Relaxed crystal structures

CaAl4Si2O10(OH)2 (Cc), relaxed in r2SCAN:
{"group": "Cc", "cell": {"a": 5.101, "b": 8.834, "c": 19.166, "beta": 95.6}, "sites": [["Ca", "4a", -0.0005, 0.0948, 0.0001], ["Al", "4a", 0.0359, 0.429, 0.1081], ["Al", "4a", 0.2504, 0.0828, 0.7502], ["Al", "4a", 0.2488, 0.4157, 0.75], ["Al", "4a", 0.4519, 0.2579, 0.8921], ["H", "4a", 0.1362, 0.1602, 0.1913], ["H", "4a", 0.3612, 0.3422, 0.3091], ["Si", "4a", 0.0452, 0.2415, 0.6049], ["Si", "4a", 0.4641, 0.0725, 0.3953], ["O", "4a", 0.038, 0.4463, 0.1976], ["O", "4a", 0.0453, 0.0668, 0.1982], ["O", "4a", 0.105, 0.245, 0.6897], ["O", "4a", 0.1371, 0.4008, 0.5714], ["O", "4a", 0.2106, 0.107, 0.5704], ["O", "4a", 0.2311, 0.2797, 0.0807], ["O", "4a", 0.2662, 0.3988, 0.9301], ["O", "4a", 0.2883, 0.2144, 0.4195], ["O", "4a", 0.3608, 0.0839, 0.9285], ["O", "4a", 0.3792, 0.2512, 0.8026], ["O", "4a", 0.4518, 0.4356, 0.3021], ["O", "4a", 0.4551, 0.0602, 0.3106]]}

SrSiN2 (P21/c), relaxed in r2SCAN:
{"group": "P2_1/c", "cell": {"a": 5.995, "b": 7.273, "c": 5.509, "beta": 113.49}, "sites": [["Sr", "4e", 0.1617, 0.0707, 0.3241], ["Si", "4e", 0.3926, 0.6413, 0.4343], ["N", "4e", 0.2819, 0.7274, 0.1188], ["N", "4e", 0.2932, 0.0899, 0.9162]]}

Ba2SiS4 (Pnma), relaxed in r2SCAN:
{"group": "Pnma", "cell": {"a": 8.951, "b": 6.8, "c": 12.21}, "sites": [["Ba", "4c", 0.0192, 0.25, 0.1717], ["Ba", "4c", 0.3681, 0.25, 0.9164], ["Si", "4c", 0.2691, 0.25, 0.5756], ["S", "4c", 0.0038, 0.25, 0.9055], ["S", "4c", 0.1909, 0.25, 0.411], ["S", "8d", 0.1762, 0.5042, 0.6469]]}

Ca2BeSi2O7 (P-421m), relaxed in r2SCAN:
{"group": "P-42_1m", "cell": {"a": 7.411, "c": 4.984}, "sites": [["Ca", "4e", 0.164, 0.664, 0.4872], ["Be", "2a", 0, 0, 0], ["Si", "4e", 0.3526, 0.8526, 0.0397], ["O", "2c", 0, 0.5, 0.8338], ["O", "4e", 0.3598, 0.8598, 0.7185], ["O", "8f", 0.0863, 0.1647, 0.8185]]}

SiO2 (P41212), relaxed in r2SCAN:
{"group": "P4_12_12", "cell": {"a": 4.984, "c": 6.926}, "sites": [["Si", "4a", 0.1982, 0.1982, 0], ["O", "8b", 0.1081, 0.7616, 0.4309]]}

BaSi6ON8 (Imm2), relaxed in r2SCAN:
{"group": "Imm2", "cell": {"a": 8.12, "b": 9.717, "c": 4.841}, "sites": [["Ba", "2a", 0, 0, 0], ["Si", "4d", 0, 0.339, 0.4615], ["Si", "8e", 0.1959, 0.3406, 0.9653], ["O", "2b", 0, 0.5, 0.379], ["N", "4c", 0.2282, 0, 0.4356], ["N", "4d", 0, 0.3121, 0.8111], ["N", "8e", 0.1747, 0.2776, 0.3037]]}

BaSi6N8 (Imm2), relaxed in r2SCAN:
{"group": "Imm2", "cell": {"a": 7.938, "b": 9.356, "c": 4.841}, "sites": [["Ba", "2a", 0, 0, 0], ["Si", "4d", 0, 0.3715, 0.4835], ["Si", "8e", 0.2011, 0.3392, 0.9884], ["N", "4c", 0.2154, 0, 0.5445], ["N", "4d", 0, 0.3176, 0.1386], ["N", "8e", 0.1794, 0.2982, 0.6371]]}
